Relaxed surfaces of AgMg2GaS4 (I-42m)

Miller indices refer to the conventional cell with roughly a = 5.8 Å, c = 10.8 Å. A slab's termination, or an adsorbate's site, needn't be the most stable one. Unless it was free, the lattice is the bulk crystal's, which may come from another functional.

A (110) slab (3 Ag, 3 Ga, 6 Mg and 12 S atoms), relaxed in r2SCAN with the first 8 atoms held:
24
Lattice="6.7472 0 0 -1.8529 6.4878 0 0 0 24.7373" pbc="T T F"
S 5.68 0.805 11.263
Mg 3.374 0 11.442
Mg -0.926 3.244 11.442
S 1.38 4.049 11.621
Ag 0 0 13.474
S 2.399 0.959 13.474
Ga 2.447 3.244 13.474
S 4.631 3.918 13.474
S 1.412 4.025 6.953
S 5.758 0.746 7.509
Mg -0.575 3.12 7.771
Mg 1.736 6.184 7.771
Ag 2.226 3.411 9.244
S 2.178 0.75 9.441
S 4.771 4.188 9.441
Ga -1.835 6.474 9.401
S 1.34 4.079 15.278
Mg 3.357 0.014 15.55
Mg 5.802 3.256 15.55
S 5.662 0.819 15.675
Ga -1.535 6.248 17.048
Ag 2.76 3.008 17.077
S 2.234 0.643 17.616
S 4.89 4.163 17.616

A (102) slab (6 Ag, 6 Ga, 12 Mg and 24 S atoms), relaxed in r2SCAN:
48
Lattice="5.7466 0 0 0 15.7527 0 0 0 24.4114" pbc="T T F"
S 4.481 7.857 7.034
S 4.081 11.771 6.955
S 4.476 3.679 7.312
S 4.214 15.448 7.372
Mg 3.135 9.644 7.643
Ag 3.225 5.878 7.743
Ga 3.192 13.541 7.828
Mg 3.15 1.829 7.87
Ag 5.537 11.521 9.044
Mg 5.635 7.588 9.089
Ga 5.665 3.734 9.196
S 1.233 1.808 9.271
S 1.273 5.562 9.321
S 1.484 13.526 9.257
Mg 0.006 15.488 9.29
S 1.426 9.538 9.357
S 4.39 3.646 11.125
S 4.136 7.615 11.11
Mg 2.818 5.533 11.223
Ga 2.778 9.439 11.2
S 4.087 11.337 11.212
Ag 2.839 1.607 11.295
S 4.376 15.268 11.312
Mg 2.79 13.405 11.359
Ag 5.713 7.348 13.117
S 1.503 9.439 13.1
Mg 5.663 11.302 13.053
Mg 5.691 3.422 13.188
S 1.214 13.37 13.2
Ga 5.652 15.268 13.212
S 1.262 1.339 13.302
S 1.517 5.309 13.287
S 4.146 3.393 15.091
S 4.106 7.147 15.141
Mg 2.88 9.219 15.121
S 4.3 15.17 15.054
Ga 2.792 5.221 15.215
S 4.357 11.181 15.154
Mg 2.762 1.367 15.323
Ag 2.663 13.186 15.368
Mg 0.277 7.126 16.541
Ga 0.318 11.166 16.583
Ag 0.352 3.077 16.668
Mg 0.261 15.063 16.768
S 1.34 9.259 17.04
S 1.603 5.275 17.1
S 1.608 1.097 17.377
S 1.207 12.937 17.457

A (101) slab (6 Ag, 6 Ga, 12 Mg and 24 S atoms), relaxed in r2SCAN with the first 22 atoms held:
48
Lattice="6.7472 0 0 -1.8529 10.399 0 0 0 29.6109" pbc="T T F"
S 1.068 4.121 11.521
S 3.515 9.321 11.521
Ag 4.3 1.152 12.27
Ag 0 6.351 12.27
S 1.901 0.553 13.02
S 4.349 5.753 13.02
Mg 0.926 2.74 13.538
Mg 3.374 7.939 13.538
S 5.368 2.377 14.279
S 1.068 7.576 14.279
Ga 4.3 4.327 14.805
Ga 0 9.527 14.805
S 2.117 3.907 15.332
S 4.564 9.106 15.332
Mg 5.227 0.716 16.073
Mg 0.926 5.915 16.073
S 2.92 0.074 16.591
S 5.368 5.273 16.591
Ag 1.853 2.304 17.341
Ag 4.3 7.503 17.341
S 6.201 1.705 18.09
S 1.901 6.905 18.09
S 0.136 4.498 7.834
S 2.356 9.578 7.795
Ag 6.347 0.088 8.072
Mg 3.556 1.221 8.855
Mg -0.848 6.351 8.867
S 3.513 6.351 9.139
S 1.207 1.261 9.311
Ga 0.071 3.29 9.639
Ga 2.517 8.284 9.694
S 4.644 2.767 10.297
S 0.299 7.954 10.266
Mg 3.349 4.772 10.976
Mg -0.921 9.915 11.054
Mg 5.266 3.875 18.623
Mg 0.869 9.069 18.572
S 2.915 3.578 19.307
S -1.441 8.775 19.349
Ga 1.775 5.488 19.909
Ga 6.15 0.401 19.98
S 3.866 0.027 20.307
S -0.344 4.968 20.472
Mg 4.923 6.814 20.678
Mg 2.292 1.816 20.805
Ag 2.226 8.419 21.503
S 0.289 1.2 21.808
S 2.882 6.191 21.784

A (101) slab (6 Ag, 6 Ga, 12 Mg and 24 S atoms), relaxed in r2SCAN:
48
Lattice="5.7466 0 0 0 12.2097 0 0 0 29.6109" pbc="T T F"
S 4.508 4.33 7.82
S 1.748 10.215 7.822
Ag 0.017 11.762 8.125
Mg 3.099 2.839 8.874
Mg 0.309 8.571 8.872
S 1.398 6.503 9.155
S 4.006 0.579 9.296
Ga 5.671 4.832 9.611
Ga 2.797 10.864 9.728
S 1.206 2.984 10.302
S 4.152 9.084 10.272
Mg 2.872 7.058 10.983
Mg 5.715 1.043 11.066
S 4.438 5.298 11.528
S 1.493 11.384 11.533
Ag 2.825 3.432 12.244
Ag 5.693 9.45 12.308
S 4.377 1.505 13.049
S 1.549 7.583 12.996
Mg 5.733 5.765 13.528
Mg 2.832 11.881 13.541
S 1.297 3.837 14.287
S 4.139 9.95 14.282
Ga 5.712 2.064 14.821
Ga 2.839 8.137 14.79
S 1.266 0.25 15.329
S 4.17 6.364 15.323
Mg 2.86 4.435 16.083
Mg 5.705 10.529 16.07
S 4.422 2.617 16.615
S 1.504 8.696 16.562
Ag 2.82 0.751 17.303
Ag 5.699 6.768 17.367
S 1.564 4.903 18.083
S 4.366 11.026 18.078
Mg 2.842 9.157 18.545
Mg 5.745 3.142 18.628
S 1.279 1.116 19.339
S 4.08 7.216 19.309
Ga 5.67 11.547 19.882
Ga 2.798 5.369 20
S 1.133 9.621 20.315
S 4.272 3.698 20.456
Mg 3.182 1.63 20.739
Mg 0.226 7.362 20.737
Ag 2.89 10.648 21.486
S 1.635 5.871 21.791
S 4.621 12.196 21.789

A (001) slab (3 Ag, 3 Ga, 6 Mg and 12 S atoms), relaxed in r2SCAN:
24
Lattice="5.7466 0 0 0 5.7466 0 0 0 30.5593" pbc="T T F"
S 1.704 1.448 8.561
S 4.042 4.299 8.561
Mg 0 2.873 9.217
Ag 0 0 9.788
Ga 2.873 2.873 9.818
S 4.271 1.644 11.243
S 1.476 4.102 11.243
Mg 2.873 0 12.459
Mg 0 2.873 12.742
S 1.355 1.275 13.953
S 4.392 4.471 13.953
Ga 0 0 15.28
Ag 2.873 2.873 15.28
S 4.392 1.275 16.606
S 1.355 4.471 16.606
Mg 0 2.873 17.817
Mg 2.873 0 18.1
S 1.476 1.644 19.316
S 4.271 4.102 19.316
Ga 2.873 2.873 20.742
Ag 0 0 20.771
Mg 0 2.873 21.342
S 4.042 1.448 21.998
S 1.704 4.299 21.998

A (110) slab (5 Ag, 5 Ga, 10 Mg and 20 S atoms), relaxed in r2SCAN with the first 16 atoms held:
40
Lattice="6.7472 0 0 -1.8529 6.4878 0 0 0 32.8642" pbc="T T F"
Ag 0 0 13.474
S 2.399 0.959 13.474
Ga 2.447 3.244 13.474
S 4.631 3.918 13.474
S 1.38 4.049 15.327
Mg 3.374 0 15.506
Mg -0.926 3.244 15.506
S 5.68 0.805 15.684
Ga 0 0 17.537
S 2.183 0.674 17.537
Ag 2.447 3.244 17.537
S 4.846 4.203 17.537
S 5.68 0.805 19.39
Mg 3.374 0 19.569
Mg -0.926 3.244 19.569
S 1.38 4.049 19.748
S 1.435 4.008 6.948
S 5.798 0.716 7.505
Mg -0.536 3.088 7.784
Mg 1.778 6.156 7.784
Ag 2.281 3.369 9.221
S 2.215 0.725 9.447
S 4.805 4.159 9.447
Ga -1.796 6.445 9.395
S 5.715 0.779 11.253
Mg -0.916 3.222 11.47
Mg 1.545 6.484 11.47
S 1.4 4.034 11.596
S 2.414 0.958 21.615
Ga 2.448 3.243 21.586
S 4.636 3.904 21.615
Ag -1.807 6.453 21.552
S 1.346 4.075 23.399
Mg 3.379 0.006 23.687
Mg 5.817 3.237 23.687
S 5.691 0.797 23.777
Ag 2.767 3.002 25.191
Ga -1.517 6.234 25.168
S 2.246 0.638 25.745
S 4.898 4.153 25.745

A (102) slab (9 Ag, 9 Ga, 18 Mg and 36 S atoms), relaxed in r2SCAN with the first 24 atoms held:
72
Lattice="5.7466 0 0 0 15.7527 0 0 0 30.3063" pbc="T T F"
S 1.563 9.422 13.095
S 1.31 13.373 13.109
Mg 0 3.429 13.188
Ag 0 7.367 13.188
Mg 0 11.305 13.188
Ga 0 15.244 13.188
S 1.31 1.361 13.268
S 1.563 5.312 13.281
S 4.184 3.4 15.074
S 4.436 15.202 15.06
Mg 2.873 1.333 15.153
Ga 2.873 5.271 15.153
S 4.184 7.141 15.233
Mg 2.873 9.209 15.153
S 4.436 11.092 15.246
Ag 2.873 13.147 15.153
S 1.563 5.229 17.025
S 1.31 9.18 17.039
Ag 0 3.175 17.118
Mg 0 7.113 17.118
Ga 0 11.051 17.118
Mg 0 14.989 17.118
S 1.563 1.12 17.211
S 1.31 12.921 17.198
S 4.192 11.766 6.966
S 4.576 7.863 7.054
S 4.548 3.689 7.312
S 4.302 15.458 7.358
Mg 3.223 9.647 7.655
Ag 3.304 5.895 7.756
Ga 3.286 13.544 7.801
Mg 3.23 1.83 7.867
Mg 5.717 7.608 9.12
Ag 5.603 11.522 9.091
Ga 5.74 3.745 9.193
S 1.571 13.528 9.22
S 1.307 1.815 9.263
S 1.347 5.57 9.322
Mg 0.091 15.488 9.282
S 1.522 9.553 9.371
S 4.46 3.658 11.123
S 4.214 7.615 11.137
Mg 2.887 5.547 11.224
Ga 2.863 9.447 11.225
Ag 2.922 1.618 11.271
S 4.205 11.322 11.277
Mg 2.902 13.377 11.295
S 4.449 15.277 11.303
Ag 2.922 8.924 19.035
S 4.449 11.018 19.003
Mg 2.902 12.918 19.011
S 4.205 14.972 19.029
Ga 2.863 1.095 19.081
Mg 2.887 4.995 19.083
S 4.214 2.927 19.17
S 4.46 6.884 19.183
S 1.522 0.989 20.935
S 1.347 4.972 20.984
S 1.307 8.727 21.044
Mg 0.091 10.807 21.024
Ga 5.74 6.797 21.113
S 1.571 12.767 21.086
Mg 5.717 2.933 21.187
Ag 5.603 14.772 21.216
Mg 3.23 8.711 22.44
Ga 3.286 12.75 22.505
Ag 3.304 4.647 22.551
Mg 3.223 0.895 22.651
S 4.302 10.837 22.948
S 4.548 6.853 22.994
S 4.576 2.679 23.253
S 4.192 14.528 23.341
